Relaxed structures: amorphous SiO2/HfO2 with an oxide layer of 75% Y and 25% V

Each slab has the added oxide between SiO2 below and HfO2 above. Learned potentials melted, quenched and relaxed it. DFT then relaxed only its middle, for up to 12 steps.

A slab (Hf24O110Si24V2Y6), relaxed in r2SCAN:
166
Lattice="10.5 0 0 0 10.5 0 0 0 29" pbc="T T F"
O 3.78 10.468 5.001
O 1.109 0.936 5.08
O 9.047 0.356 5.291
O 6.567 9.819 5.26
O 8.426 7.992 5.418
Si 2.573 0.771 5.761
Si 8.095 9.594 5.792
Si 10.237 1.318 5.915
O 10.096 2.97 5.925
O 6.473 6.124 5.917
Si 5.128 10.182 5.925
O 3.135 2.263 6.099
O 8.878 5.301 6.164
Si 7.968 6.648 6.274
O 5.051 3.951 6.444
O 5.435 1.147 6.607
O 4.681 8.892 6.81
Si 4.541 2.48 6.895
Si 9.962 4.317 6.887
Si 5.628 5.337 7.068
O 0.673 5.413 7.167
O 2.347 10.496 7.196
O 8.275 9.634 7.405
O 10.433 0.871 7.47
O 2.32 7.533 7.585
O 4.578 6.407 7.675
O 7.896 7.128 7.843
Si 3.906 7.888 7.824
O 10.276 7.886 8.048
Si 0.96 6.769 8.061
Si 1.273 0.52 8.301
O 9.624 3.639 8.334
O 6.603 4.826 8.266
Si 8.754 8.41 8.357
O 4.354 2.448 8.502
O 1.809 1.951 8.836
O 4.092 8.587 9.282
Si 3.111 2.58 9.565
O 1.36 6.342 9.582
O 0.878 10.166 9.599
Si 9.352 3.05 9.844
Si 6.715 4.574 9.822
O 8.309 8.486 9.886
O 2.509 4.025 10.05
O 9.37 1.383 10.133
O 7.703 3.287 10.12
O 6.061 10.399 10.087
O 5.294 4.174 10.428
O 7.503 5.857 10.546
Si 5.037 9.231 10.455
Si 2.253 5.542 10.668
O 3.544 1.698 10.82
Si 0.122 0.417 10.859
Si 7.452 7.491 10.869
O 5.928 7.938 10.966
O 10.032 3.813 11.066
O 3.751 6.027 11.161
Y 7.301 1.032 11.443
O 0.929 1.474 11.68
O 10.035 9.642 11.667
O 4.135 9.826 11.697
Si 4.602 4.756 11.832
O 1.404 5.555 12.038
Si 4.017 0.903 12.143
O 8.274 7.649 12.248
O 5.442 1.555 12.627
O 3.577 3.823 12.64
Y 8.448 4.597 12.604
Y 1.328 3.343 12.691
O 5.966 4.84 12.725
Si 9.084 8.997 12.862
O 7.913 2.487 12.98
O 8.088 10.258 13.121
O 2.972 1.073 13.38
O 10.23 4.569 13.857
Y 1.167 6.836 13.874
Hf 6.041 3.126 14.038
O 9.88 8.287 14.044
O 1.954 8.984 14.053
O 0.336 0.813 14.354
V 1.893 0.102 14.47
O 7.598 4.379 14.664
Hf 8.668 1.212 14.861
O 2.641 5.731 15.148
O 6.759 1.892 15.442
O 4.713 3.75 15.42
O 5.216 6.29 15.617
O 0.127 6.351 15.713
Hf 9.257 4.754 15.765
Si 4.033 5.193 15.816
O 8.572 10.169 15.865
O 2.533 0.267 16.031
O 9.518 2.722 16
O 7.918 6.502 16.139
Y 9.285 8.241 16.425
Si 6.401 6.431 16.734
O 1.246 3.734 17.188
Hf 1.494 6.009 17.216
Y 6.086 2.692 17.429
O 3.535 5.036 17.365
O 2.919 7.532 17.533
O 6.107 7.78 17.571
O 0.434 0.493 17.677
O 6.268 5.049 17.651
O 9.602 4.966 17.793
O 3.955 2.061 17.898
O 0.375 7.682 17.91
Hf 10.284 2.373 17.98
Hf 2.447 0.535 18.069
O 8.251 1.939 18.108
O 8.535 8.806 18.501
O 4.234 9.688 18.49
Hf 2.812 3.598 18.687
V 3.367 8.319 18.937
O 1.641 2.061 19.159
O 1.554 5.347 19.18
Hf 6.739 8.581 19.275
O 1.927 9.359 19.343
Hf 10.327 8.958 19.505
O 6.56 0.1 19.648
O 6.696 3.34 19.628
Hf 5.895 5.144 19.747
Hf 10.149 5.311 19.674
Hf 7.751 1.566 19.982
O 7.031 6.75 19.96
O 4.266 7.244 19.986
O 9.618 3.423 20.075
O 4.165 4.041 20.09
O 9.409 0.198 20.206
O 9.753 7.177 20.256
O 0.433 1.846 21.823
O 5.686 1.847 21.829
O 0.436 5.342 21.822
O 5.685 5.348 21.83
O 0.435 8.844 21.823
O 5.688 8.843 21.828
O 3.16 1.849 22.025
O 8.406 1.847 22.017
O 3.158 5.35 22.024
O 8.408 5.35 22.016
O 8.41 8.847 22.017
O 3.158 8.851 22.025
Hf 4.274 0.099 22.317
Hf 9.523 0.099 22.305
Hf 4.274 3.601 22.314
Hf 9.522 3.598 22.303
Hf 4.272 7.101 22.316
Hf 9.524 7.098 22.304
Hf 1.687 1.848 23.41
Hf 6.94 1.846 23.411
Hf 1.686 5.346 23.41
Hf 6.941 5.348 23.411
Hf 1.685 8.847 23.411
Hf 6.942 8.845 23.411
O 0.394 0.098 23.778
O 2.833 0.099 23.84
O 5.648 0.097 23.786
O 8.089 0.097 23.833
O 0.393 3.599 23.777
O 2.834 3.598 23.837
O 5.646 3.601 23.786
O 8.087 3.598 23.83
O 0.392 7.098 23.778
O 2.832 7.098 23.838
O 5.646 7.103 23.785
O 8.089 7.096 23.834

A slab (Hf24O110Si24V2Y6), relaxed in r2SCAN:
166
Lattice="10.5 0 0 0 10.5 0 0 0 30" pbc="T T F"
O 0.8 4.905 5.478
O 2.121 7.28 5.462
O 0.813 2.128 5.823
O 10.127 7.461 5.833
O 3.674 9.359 5.767
O 4.831 1.484 5.871
O 3.021 3.514 5.939
Si 0.868 6.426 6.045
O 6.137 9.443 6.102
Si 1.425 3.586 6.226
O 0.05 10.174 6.236
Si 4.831 10.38 6.346
Si 3.241 7.932 6.434
Si 4.372 2.923 6.627
O 5.405 4.219 6.612
O 4.287 6.705 6.618
Si 9.913 8.779 6.786
O 6.742 6.724 6.854
Si 0.687 0.964 6.973
O 8.355 8.876 7.016
Si 6.857 8.357 7.098
Si 5.452 5.758 7.225
O 2.126 0.716 7.716
O 1.055 6.288 7.664
O 1.073 3.748 7.802
O 4.603 10.493 7.938
O 2.691 8.242 7.951
O 10.264 1.556 8.197
O 4.023 2.496 8.17
O 0.096 8.623 8.249
Si 3.498 0.993 8.568
Si 1.317 7.613 8.554
O 6.269 8.581 8.584
O 5.309 5.519 8.832
Si 0.381 2.865 8.956
O 9.798 3.601 9.867
O 1.565 2.449 10.004
O 3.2 0.551 10.106
O 1.497 7.264 10.115
Si 6.667 8.825 10.078
O 7.609 5.665 10.197
Si 6.054 5.892 10.253
O 8.333 9.001 10.267
O 6.109 10.314 10.347
O 0.53 0.192 10.941
Si 1.896 1.156 10.874
O 5.976 7.543 10.871
V 9.33 10.142 11.153
O 5.28 4.908 11.312
O 8.228 0.901 11.383
O 6.093 2.264 11.405
Y 8.953 4.663 11.51
Si 6.517 0.723 11.633
Si 1.887 7.119 11.708
O 1.82 5.534 12.14
O 3.243 7.812 12.145
Si 5.783 3.654 12.237
O 2.36 1.52 12.373
O 0.611 7.813 12.456
O 9.246 9.468 12.677
O 6.109 10.294 12.84
O 7.138 4.159 12.962
O 8.716 6.833 13.113
O 4.543 3.17 13.164
O 10.223 4.327 13.233
Y 5.058 8.326 13.159
Si 9.794 7.981 13.363
Si 3.169 2.403 13.506
Si 1.22 4.798 13.479
O 2.149 3.551 13.956
O 3.408 1.262 14.627
O 5.934 6.991 14.594
O 1.321 5.896 14.704
Y 7.623 5.593 14.81
O 10.167 8.686 14.775
O 8.586 0.777 14.899
Y 0.119 0.431 14.953
O 4.403 9.25 15.091
O 5.959 0.813 15.364
Si 4.427 0.321 15.51
O 9.374 6.526 15.723
Si 7.428 0.41 15.933
O 0.271 2.367 15.908
Si 0.401 6.11 16.004
O 8.452 3.787 16.155
O 7.58 9.247 16.287
Y 5.736 7.949 16.599
V 9.842 3.315 16.912
O 7.079 6.285 16.95
Hf 9.505 8.463 16.871
O 0.098 10.114 16.897
O 3.929 0.452 17.02
O 0.433 4.792 16.983
O 0.806 7.251 17.075
O 7.504 1.117 17.378
O 9.775 2.407 18.413
O 9.161 7.325 18.565
O 5.298 7.078 18.702
O 5.72 9.582 18.771
O 9.146 4.803 18.917
Hf 7.41 5.869 18.857
O 2.225 9.596 18.925
Hf 3.882 0.28 18.968
Y 0.512 0.525 19.028
O 2.208 4.539 18.983
O 5.734 4.564 18.984
Hf 0.576 5.933 18.974
O 2.38 6.957 19.035
O 8.998 9.858 18.961
Hf 7.217 0.466 19.206
O 2.546 1.71 19.329
Hf 3.93 5.724 19.447
O 5.361 1.554 19.614
O 7.691 2.065 20.326
Hf 9.277 3.331 20.369
O 7.382 7.228 20.389
Hf 5.627 8.319 20.447
Hf 9.143 8.447 20.413
Hf 2.011 3.212 20.482
Hf 5.917 3.253 20.485
O 0.346 7.247 20.49
Hf 2.155 8.365 20.482
O 0.335 2.069 20.68
O 0.447 4.622 20.843
O 3.975 4.187 20.902
O 7.5 4.522 20.926
O 4.015 7.058 20.938
O 0.427 9.697 20.908
O 3.972 9.697 20.864
O 7.338 9.716 20.939
O 2.198 3.321 22.568
O 5.695 3.323 22.57
O 9.197 3.318 22.572
O 2.197 8.569 22.584
O 5.695 8.571 22.584
O 9.196 8.567 22.583
O 2.198 0.596 22.772
O 5.7 0.596 22.774
O 9.198 0.59 22.776
O 2.197 5.848 22.769
O 5.702 5.848 22.774
O 9.199 5.846 22.77
Hf 0.448 4.733 23.054
Hf 3.948 4.735 23.054
Hf 7.45 4.733 23.058
Hf 0.449 9.981 23.068
Hf 3.948 9.983 23.068
Hf 7.447 9.981 23.07
Hf 2.199 2.072 24.154
Hf 5.698 2.071 24.155
Hf 9.199 2.067 24.156
Hf 2.198 7.314 24.163
Hf 5.7 7.316 24.165
Hf 9.2 7.314 24.163
O 0.451 3.362 24.525
O 3.944 3.363 24.525
O 7.444 3.36 24.527
O 0.448 8.609 24.539
O 3.947 8.609 24.539
O 7.443 8.607 24.541
O 0.449 0.923 24.586
O 3.948 0.924 24.584
O 7.448 0.922 24.589
O 0.448 6.167 24.585
O 3.948 6.168 24.583
O 7.454 6.167 24.588

A slab (Hf24O110Si24V2Y6), relaxed in r2SCAN:
166
Lattice="10.5 0 0 0 10.5 0 0 0 29" pbc="T T F"
O 8.537 1.519 5.188
O 7.627 9.33 5.224
O 7.318 6.586 5.29
O 9.685 7.836 5.42
O 0.241 3.421 5.53
O 8.149 4.062 5.463
O 1.026 5.926 5.694
Si 9.214 2.897 5.847
O 5.529 4.662 5.835
Si 7.677 0.293 5.918
Si 8.112 7.9 5.854
Si 7.079 5.138 6.024
O 2.837 4.144 6.082
Si 1.261 4.443 6.332
Si 0.442 7.311 6.272
O 6.146 0.677 6.352
O 1.574 8.473 6.538
Si 4.309 4.074 6.76
O 4.557 2.524 7.073
O 8.451 0.153 7.336
O 9.367 2.627 7.445
O 7.882 7.853 7.475
O 7.405 5.312 7.616
Si 5.653 1.527 7.671
O 10.353 6.924 7.723
O 3.285 7.091 7.836
Si 2.449 8.462 7.922
O 0.984 4.418 7.951
Si 8.473 1.536 8.205
O 4.376 4.827 8.195
O 7.002 2.208 8.274
O 3.362 9.729 8.27
Si 7.291 6.694 8.464
O 5.745 7.101 8.612
Si 4.351 6.326 8.771
O 5.149 0.751 8.99
Si 0.276 7.334 9.218
O 1.556 8.298 9.224
Si 0.989 4.468 9.558
Si 4.079 10.253 9.621
O 8.759 1.16 9.717
O 0.577 5.989 10.036
O 7.915 6.593 9.972
O 9.798 8.401 9.967
O 10.254 3.574 10.136
O 2.399 4.002 10.154
O 3.822 6.165 10.313
O 0.734 0.846 10.445
O 4.713 9.062 10.506
O 3.154 0.453 10.732
Si 9.739 1.034 10.922
Si 3.555 4.711 11.13
O 5.011 4.064 11.259
O 7.905 4.021 11.444
Si 9.421 3.693 11.524
Si 7.787 7.238 11.454
O 6.957 8.614 11.463
Si 10.183 8.821 11.481
Si 1.802 0.306 11.575
O 1.205 9.233 11.84
O 9.331 10.19 11.802
Si 5.459 9.052 11.941
O 9.529 2.114 12.116
O 9.315 7.612 12.2
O 2.878 4.64 12.608
O 10.316 4.56 12.56
O 7.243 6.384 12.706
O 5.468 10.482 12.695
O 1.774 1.19 12.894
Y 6.335 4.064 12.899
O 4.774 7.995 12.986
O 4.714 2.417 13.702
O 7.153 1.671 13.813
Y 8.977 0.55 13.912
Si 5.624 1.105 13.902
Y 2.612 2.952 13.918
Si 10.019 4.767 14.134
Hf 8.495 7.044 14.248
O 8.074 9.131 14.197
O 5.154 5.562 14.334
O 8.441 4.783 14.412
V 4.294 6.961 14.368
O 10.401 6.32 14.656
O 2.631 6.672 14.69
O 0.545 9.571 14.691
O 0.631 3.922 14.952
O 5.315 0.386 15.335
O 4.753 7.792 15.803
O 2.168 0.985 15.906
O 9.814 0.95 15.927
Y 6.585 9.131 15.874
Hf 1.609 5.511 15.957
O 7.825 7.333 16.002
V 0.785 10.483 16.011
O 2.999 4.053 16.079
Y 3.998 0.621 17.296
O 0.228 5.718 17.549
O 2.729 6.185 17.578
O 2.744 9.23 17.567
O 0.193 9.681 17.587
O 8 9.72 17.551
O 7.966 2.501 17.74
O 5.041 2.593 17.695
Hf 4.09 4.351 17.829
O 5.293 5.978 17.802
Y 9.15 7.674 17.8
O 5.379 9.386 17.751
O 0.043 2.523 17.918
O 8.118 5.742 17.9
Hf 9.188 0.856 18.099
Hf 4.075 7.746 18.056
Hf 9.149 4.121 18.281
O 2.482 0.867 19.008
O 2.508 4.099 19.08
Hf 1.512 9.473 19.227
Hf 6.465 2.447 19.26
Hf 1.394 6.044 19.28
Hf 6.681 5.95 19.314
Hf 6.668 9.559 19.323
Hf 1.357 2.443 19.376
O 7.717 7.785 19.399
O 7.803 0.773 19.575
O 0.103 7.707 19.586
O 2.614 7.716 19.576
O 0.01 0.655 19.747
O 5.278 0.728 19.703
O 7.751 4.111 19.716
O 5.222 4.233 19.711
O 5.244 7.739 19.748
O 0.025 4.332 19.805
O 1.158 2.472 21.413
O 6.405 2.476 21.392
O 1.156 5.976 21.415
O 6.404 5.981 21.394
O 1.158 9.478 21.414
O 6.403 9.487 21.39
O 3.876 2.479 21.596
O 9.13 2.473 21.6
O 3.874 5.98 21.592
O 9.131 5.977 21.603
O 3.874 9.48 21.594
O 9.13 9.476 21.598
Hf 4.993 0.73 21.875
Hf 10.248 0.725 21.895
Hf 4.992 4.23 21.875
Hf 10.245 4.225 21.897
Hf 4.991 7.731 21.873
Hf 10.246 7.728 21.897
Hf 2.413 2.476 22.994
Hf 7.653 2.474 22.981
Hf 2.413 5.977 22.995
Hf 7.654 5.978 22.982
Hf 2.413 9.477 22.995
Hf 7.654 9.478 22.979
O 6.36 4.232 23.349
O 6.361 7.737 23.344
O 1.117 0.729 23.372
O 3.562 0.726 23.412
O 6.361 0.734 23.351
O 8.803 0.724 23.413
O 1.116 4.227 23.372
O 3.56 4.229 23.41
O 8.8 4.224 23.413
O 1.117 7.729 23.372
O 3.561 7.727 23.411
O 8.801 7.728 23.415

A slab (Hf24O110Si24V2Y6), relaxed in r2SCAN:
166
Lattice="10.5 0 0 0 10.5 0 0 0 29" pbc="T T F"
O 0.289 7.352 5.027
O 8.168 8.371 5.025
O 7.539 0.433 5.185
O 8.546 5.795 5.234
O 2.95 8.216 5.231
O 5.524 9.154 5.156
O 7.878 3.098 5.56
Si 9.219 7.242 5.559
Si 7.068 9.426 5.627
O 3.415 0.221 5.887
O 10.325 4.081 5.931
Si 4.06 9.236 5.886
O 9.895 1.526 5.954
Si 1.636 7.568 5.953
Si 8.265 1.59 6.062
O 1.94 2.366 6.08
Si 8.732 4.411 6.053
Si 0.412 2.685 6.496
O 2.099 6.208 6.726
Si 2.875 1.327 6.931
O 1.203 8.597 7.143
O 9.375 7.399 7.177
O 7.112 9.356 7.259
O 4.313 8.902 7.437
O 7.849 1.303 7.641
O 4.19 2.051 7.577
O 8.316 4.594 7.597
Si 10.303 8.498 7.94
O 9.588 9.929 7.89
O 1.874 0.763 8.121
O 0.317 2.795 8.125
O 5.764 4.244 8.126
O 3.12 4.274 8.151
Si 2.657 5.803 8.2
Si 8.041 10.284 8.226
Si 4.426 3.384 8.479
O 3.954 6.67 8.656
Si 7.219 4.787 8.763
Si 4.012 8.279 8.876
Si 0.942 1.658 9.092
O 1.501 5.857 9.333
O 7.61 6.321 9.285
O 10.035 7.943 9.44
O 2.599 8.662 9.614
O 7.626 10.111 9.756
O 5.149 8.833 9.872
O 10.359 0.764 9.96
O 4.452 2.961 10.029
O 7.412 3.928 10.103
Si 8.875 6.972 10.124
O 1.837 1.88 10.5
O 9.793 5.83 10.806
Si 0.939 5.792 10.879
O 4.275 0.55 11.215
O 8.211 7.96 11.231
Si 2.278 8.515 11.214
Si 0.886 0.743 11.25
Si 4.864 9.542 11.325
Si 7.731 9.495 11.252
Si 4.711 2.115 11.388
O 6.331 2.038 11.56
Si 7.31 3.334 11.595
O 1.494 7.176 11.584
O 1.411 9.805 11.645
O 1.348 4.569 11.783
O 8.798 2.722 11.926
O 3.701 8.627 11.999
O 6.311 9.548 12.033
O 8.776 10.413 12.07
O 0.309 1.388 12.632
Si 9.152 1.342 12.693
O 4.053 2.871 12.657
O 6.899 4.276 12.838
Y 2.008 3.325 13.336
O 8.514 1.513 14.127
Y 5.058 4.675 14.244
O 4.566 6.964 14.358
Y 8.574 3.929 14.581
O 2.784 4.785 14.634
O 0.402 3.017 15.02
O 4.405 9.753 15.04
O 9.774 5.583 15.141
O 2.57 1.499 15.289
O 6.897 5.078 15.466
O 5.306 2.924 15.587
V 4.526 8.117 15.559
Y 1.33 6.127 15.81
Hf 8.284 0.738 16
V 1.061 1.83 16.046
O 10.412 0.547 16.054
Hf 4.561 1.105 16.102
Y 8.335 6.897 16.19
O 8.384 9.206 16.155
O 6.385 0.496 16.422
O 8.118 2.769 16.417
O 0.064 7.818 16.354
O 5.977 7.869 16.442
O 3.093 7.852 16.611
Hf 6.574 3.796 17.277
O 1.429 2.53 17.587
Hf 10.082 9.203 17.666
O 4.314 2.186 17.824
O 1.685 5.267 17.819
O 7.834 5.329 17.842
O 4.442 10.147 17.938
O 8.564 0.303 18.043
O 4.744 4.832 18.008
Y 6.725 9.284 18.042
O 1.341 10.398 18.027
Hf 3.011 3.737 18.385
O 8.631 7.914 18.412
Hf 2.763 8.975 18.399
O 0.9 8.041 18.84
O 6.813 2.554 18.905
O 6.247 7.513 19.329
Hf 4.58 1.024 19.538
O 3.25 7.42 19.519
Hf 1.036 1.233 19.614
O 9.994 2.453 19.604
Hf 4.859 6.161 19.607
Hf 1.313 6.269 19.567
Hf 8.076 6.306 19.551
Hf 8.302 1.45 19.666
O 2.865 2.32 19.834
O 6.422 0.062 19.974
O 9.97 5.553 19.989
O 2.972 4.956 20.063
O 3.031 10.251 20.074
O 10.036 10.373 20.1
O 6.507 5.08 20.167
O 1.233 1.036 21.724
O 4.729 1.033 21.722
O 8.232 1.031 21.722
O 1.225 6.284 21.718
O 4.732 6.282 21.72
O 8.234 6.281 21.72
O 1.23 3.758 21.913
O 4.732 3.756 21.914
O 8.232 3.753 21.909
O 1.232 9.01 21.915
O 4.731 9.006 21.912
O 8.232 9.005 21.911
Hf 2.981 4.874 22.201
Hf 6.483 4.873 22.202
Hf 9.98 4.875 22.202
Hf 2.982 10.127 22.206
Hf 6.482 10.124 22.204
Hf 9.982 10.126 22.205
Hf 1.231 2.29 23.306
Hf 4.731 2.288 23.305
Hf 8.232 2.289 23.304
Hf 1.23 7.538 23.302
Hf 4.731 7.539 23.302
Hf 8.232 7.538 23.303
O 2.982 0.999 23.679
O 6.481 0.997 23.674
O 9.982 0.998 23.677
O 2.981 3.44 23.731
O 6.483 3.439 23.732
O 9.979 3.44 23.731
O 2.977 6.248 23.669
O 6.483 6.247 23.672
O 9.981 6.247 23.676
O 2.982 8.689 23.732
O 6.481 8.688 23.731
O 9.98 8.689 23.732

A slab (Hf24O110Si24V2Y6), relaxed in r2SCAN:
166
Lattice="10.5 0 0 0 10.5 0 0 0 29" pbc="T T F"
O 8.62 4.161 5.039
O 5.714 4.137 5.231
O 0.747 5.16 5.197
O 2.702 7.331 5.324
O 5.277 7.773 5.51
O 7.341 6.293 5.648
O 3.892 2.138 5.659
Si 7.195 4.681 5.709
O 3.81 9.864 5.836
Si 10.064 4.243 5.858
O 3.202 4.806 5.947
Si 2.022 5.938 5.913
Si 4.367 3.67 6.081
Si 3.845 8.242 6.078
O 0.061 2.708 6.207
O 7.486 8.92 6.296
Si 6.628 7.547 6.364
O 9.301 0.423 6.477
Si 3.911 0.792 6.617
Si 8.727 9.537 7.128
O 7.202 4.192 7.247
O 9.757 8.275 7.21
Si 9.943 1.676 7.331
O 9.688 4.899 7.309
O 1.394 6.51 7.296
O 2.667 0.768 7.627
O 5.21 1.019 7.612
O 4.679 3.568 7.671
O 3.847 7.892 7.682
O 6.277 7.185 7.931
Si 0.535 7.675 8.016
Si 8.517 4.153 8.166
O 8.979 2.593 8.283
O 1.433 8.998 8.26
O 0.371 0.977 8.463
Si 5.148 2.332 8.599
O 8.257 10.079 8.578
Si 1.675 0.043 8.664
Si 4.896 7.31 8.789
O 6.551 2.619 9.413
O 4.27 5.954 9.428
O 10.461 7.11 9.42
O 8.543 4.727 9.639
O 4.05 2.228 9.771
O 4.968 8.273 10.041
Si 7.845 10.254 10.134
O 2.185 0.128 10.163
O 6.242 10.308 10.345
O 1.868 5.993 10.693
O 8.17 1.181 10.936
Si 3.476 5.811 10.855
Si 0.399 6.62 10.901
Si 7.036 2.425 10.969
Si 9.27 4.165 11.007
O 8.637 9.127 10.979
O 10.334 2.992 11.127
Si 5.286 9.303 11.208
Si 4.161 2.728 11.316
O 3.817 4.299 11.416
O 9.889 5.544 11.577
Si 2.634 0.335 11.703
O 7.894 3.579 11.744
O 5.664 2.295 11.813
O 0.205 7.888 11.923
O 3.987 9.954 11.875
O 3.941 6.771 12.028
O 3.053 1.87 12.093
Si 9.327 8.608 12.364
O 6.213 8.803 12.423
Y 10.217 1.367 12.537
O 1.363 0.077 12.606
O 8.353 7.562 13.246
O 9.369 9.832 13.428
Si 6.819 8.01 13.671
O 1.818 4.69 13.778
Y 3.892 5.655 13.843
O 4.914 3.844 14.059
O 5.755 6.973 14.252
O 0.006 2.581 14.369
O 0.679 8.195 14.839
V 1.287 3.705 14.979
O 7.074 8.959 15.017
Hf 9.151 8.846 15.453
O 7.016 1.956 15.623
O 2.761 3.071 15.69
O 3.073 9.507 15.673
Hf 5.493 3.35 15.771
Y 8.815 3.383 15.792
O 0.196 4.678 15.913
O 6.982 4.686 15.983
O 3.649 6.443 15.961
Y 4.965 8.219 15.963
V 1.494 8.928 16.087
O 0.063 10.182 16.065
O 9.325 7.205 16.459
Y 2.944 1.199 17.009
O 5.03 1.841 17.165
O 1.535 7.627 17.284
Hf 6.871 0.83 17.379
O 8.792 1.909 17.444
O 0.999 2.216 17.42
O 5.404 9.774 17.527
O 8.478 9.788 17.503
O 4.953 4.482 17.554
O 8.751 4.514 17.724
Hf 10.256 5.982 17.848
O 1.647 10.071 17.838
Hf 6.844 5.536 17.872
Hf 3.416 5.852 17.898
O 5.452 7.1 17.904
Hf 10.335 0.696 18.013
O 1.593 5.023 17.951
O 8.052 6.863 18.703
O 3.013 2.037 19.017
O 6.937 1.857 19.087
Hf 1.502 3.34 19.21
O 3.313 7.39 19.198
Hf 5.011 8.727 19.249
Y 4.942 2.962 19.25
Hf 8.639 3.156 19.293
O 10.479 7.419 19.266
Hf 1.669 8.614 19.25
Hf 8.658 8.602 19.271
O 10.296 2.035 19.611
O 6.859 4.499 19.612
O 3.333 4.581 19.713
O 10.25 4.62 19.705
O 10.31 9.888 19.676
O 6.859 9.504 19.761
O 3.415 9.819 19.768
O 1.588 3.394 21.378
O 5.087 3.4 21.375
O 8.595 3.394 21.377
O 1.592 8.643 21.385
O 5.09 8.648 21.383
O 8.6 8.643 21.386
O 1.587 0.671 21.58
O 5.089 0.673 21.575
O 8.592 0.67 21.579
O 1.59 5.922 21.578
O 5.091 5.926 21.57
O 8.592 5.923 21.575
Hf 3.341 4.812 21.859
Hf 6.84 4.813 21.858
Hf 10.341 4.809 21.863
Hf 3.338 10.06 21.868
Hf 6.839 10.061 21.867
Hf 10.341 10.058 21.871
Hf 1.588 2.149 22.965
Hf 5.088 2.149 22.959
Hf 8.589 2.147 22.963
Hf 1.591 7.395 22.97
Hf 5.093 7.396 22.965
Hf 8.594 7.394 22.968
O 3.338 3.444 23.334
O 6.837 3.443 23.329
O 10.339 3.443 23.339
O 3.339 8.692 23.341
O 6.842 8.692 23.339
O 10.344 8.69 23.348
O 3.339 1.004 23.39
O 6.837 1.003 23.388
O 10.337 1.001 23.393
O 3.344 6.249 23.387
O 6.841 6.25 23.386
O 10.34 6.248 23.391
